Relaxed surfaces of Sb2Te2Se (R-3m)

Miller indices refer to the conventional cell with roughly a = 4.2 Å, c = 29.9 Å. A slab's termination, or an adsorbate's site, needn't be the most stable one. Unless it was free, the lattice is the bulk crystal's, which may come from another functional.

A (0001) slab with C added as an adsorbate (1 C, 6 Sb, 3 Se and 6 Te atoms), relaxed in RPBE with the first 9 atoms held:
16
Lattice="0 7.2644 0 -6.2911 3.6322 0 0 0 21.3487" pbc="T T F"
Te 0 0 5.795
Te -2.097 3.632 5.795
Te -4.194 7.264 5.795
Sb -2.097 1.211 7.568
Sb -4.194 4.843 7.568
Sb 0 4.843 7.568
Se -4.194 2.421 9.424
Se 0 2.421 9.424
Se -2.097 6.054 9.424
Sb -0.141 7.119 11.099
Sb -4.415 7.692 11.352
Sb -2.097 3.364 11.878
C -5.554 9.218 12.517
Te -2.069 8.048 13.179
Te -4.522 3.629 13.522
Te -0.306 4.307 13.944

A (0001) slab with C added as an adsorbate (1 C, 6 Sb, 3 Se and 6 Te atoms, net moment 1.9 μB), relaxed in RPBE with the first 9 atoms held:
16
Lattice="0 7.2644 0 -6.2911 3.6322 0 0 0 21.3487" pbc="T T F"
Te 0 0 5.795
Te -2.097 3.632 5.795
Te -4.194 7.264 5.795
Sb -2.097 1.211 7.568
Sb -4.194 4.843 7.568
Sb 0 4.843 7.568
Se -4.194 2.421 9.424
Se 0 2.421 9.424
Se -2.097 6.054 9.424
Sb -1.958 3.658 11.176
Sb -4.102 7.372 11.176
Sb -0.047 7.237 11.675
Te -2.222 1.363 13.073
Te -6.222 8.29 13.073
C -5.229 4.246 13.34
Te -3.497 5.245 13.47

A (0001) slab (6 Sb, 3 Se and 6 Te atoms), relaxed in RPBE with the first 9 atoms held:
15
Lattice="0 7.2644 0 -6.2911 3.6322 0 0 0 21.3487" pbc="T T F"
Te 0 0 5.795
Te -2.097 3.632 5.795
Te -4.194 7.264 5.795
Sb -2.097 1.211 7.568
Sb -4.194 4.843 7.568
Sb 0 4.843 7.568
Se -4.194 2.421 9.424
Se 0 2.421 9.424
Se -2.097 6.054 9.424
Sb -6.289 3.633 11.296
Sb -2.096 3.633 11.283
Sb -4.193 7.265 11.283
Te -2.096 1.212 13.06
Te -4.192 4.844 13.06
Te -6.29 8.475 13.06

A (0001) slab with N added as an adsorbate (1 N, 6 Sb, 3 Se and 6 Te atoms, net moment 0.8 μB), relaxed in RPBE with the first 9 atoms held:
16
Lattice="0 7.2644 0 -6.2911 3.6322 0 0 0 21.3487" pbc="T T F"
Te 0 0 5.795
Te -2.097 3.632 5.795
Te -4.194 7.264 5.795
Sb -2.097 1.211 7.568
Sb -4.194 4.843 7.568
Sb 0 4.843 7.568
Se -4.194 2.421 9.424
Se 0 2.421 9.424
Se -2.097 6.054 9.424
Sb -2.015 3.677 11.156
Sb -4.12 7.316 11.154
Sb -6.25 3.66 11.904
Te -2.283 1.333 13.101
Te -6.283 8.262 13.102
Te -3.582 5.205 13.395
N -5.281 4.219 13.638

A (0001) slab with N added as an adsorbate (1 N, 6 Sb, 3 Se and 6 Te atoms, net moment 1 μB), relaxed in RPBE with the first 9 atoms held:
16
Lattice="0 7.2644 0 -6.2911 3.6322 0 0 0 21.3487" pbc="T T F"
Te 0 0 5.795
Te -2.097 3.632 5.795
Te -4.194 7.264 5.795
Sb -2.097 1.211 7.568
Sb -4.194 4.843 7.568
Sb 0 4.843 7.568
Se -4.194 2.421 9.424
Se 0 2.421 9.424
Se -2.097 6.054 9.424
Sb -6.014 3.697 11.236
Sb -3.816 7.227 11.264
Sb -1.891 3.53 11.506
Te -4.021 4.859 13.059
Te -0.078 5.048 13.32
Te -1.853 8.056 13.341
N -1.372 6.267 14.285

A (0001) slab (2 Sb, 1 Se and 2 Te atoms), relaxed in RPBE:
5
Lattice="4.2048 0 0 -2.1024 3.6415 0 0 0 21.4016" pbc="T T F"
Te 0 0 7.074
Sb 2.102 1.214 8.843
Se 0 2.428 10.701
Sb 0 0 12.558
Te 2.102 1.214 14.328

A (0001) slab with C added as an adsorbate (1 C, 6 Sb, 3 Se and 6 Te atoms), relaxed in RPBE with the first 9 atoms held:
16
Lattice="0 7.283 0 -6.3073 3.6415 0 0 0 21.4016" pbc="T T F"
Te 0 0 5.824
Te -2.102 3.642 5.824
Te -4.205 7.283 5.824
Sb -2.102 1.214 7.593
Sb -4.205 4.855 7.593
Sb 0 4.855 7.593
Se -4.205 2.428 9.451
Se 0 2.428 9.451
Se -2.102 6.069 9.451
Sb -0.141 7.138 11.121
Sb -4.428 7.718 11.374
Sb -2.104 3.375 11.886
C -5.57 9.244 12.536
Te -2.074 8.08 13.193
Te -4.531 3.635 13.538
Te -0.309 4.313 13.953

A (0001) slab with C added as an adsorbate (1 C, 6 Sb, 3 Se and 6 Te atoms, net moment 1.9 μB), relaxed in RPBE with the first 9 atoms held:
16
Lattice="0 7.283 0 -6.3073 3.6415 0 0 0 21.4016" pbc="T T F"
Te 0 0 5.824
Te -2.102 3.642 5.824
Te -4.205 7.283 5.824
Sb -2.102 1.214 7.593
Sb -4.205 4.855 7.593
Sb 0 4.855 7.593
Se -4.205 2.428 9.451
Se 0 2.428 9.451
Se -2.102 6.069 9.451
Sb -1.959 3.668 11.197
Sb -4.11 7.394 11.197
Sb -0.045 7.257 11.692
Te -2.225 1.366 13.089
Te -6.237 8.314 13.089
C -5.237 4.26 13.353
Te -3.505 5.259 13.485

A (0001) slab (6 Sb, 3 Se and 6 Te atoms), relaxed in RPBE with the first 9 atoms held:
15
Lattice="0 7.283 0 -6.3073 3.6415 0 0 0 21.4016" pbc="T T F"
Te 0 0 5.824
Te -2.102 3.642 5.824
Te -4.205 7.283 5.824
Sb -2.102 1.214 7.593
Sb -4.205 4.855 7.593
Sb 0 4.855 7.593
Se -4.205 2.428 9.451
Se 0 2.428 9.451
Se -2.102 6.069 9.451
Sb -6.306 3.642 11.316
Sb -2.101 3.642 11.304
Sb -4.204 7.284 11.304
Te -2.102 1.215 13.076
Te -4.203 4.856 13.076
Te -6.306 8.497 13.076
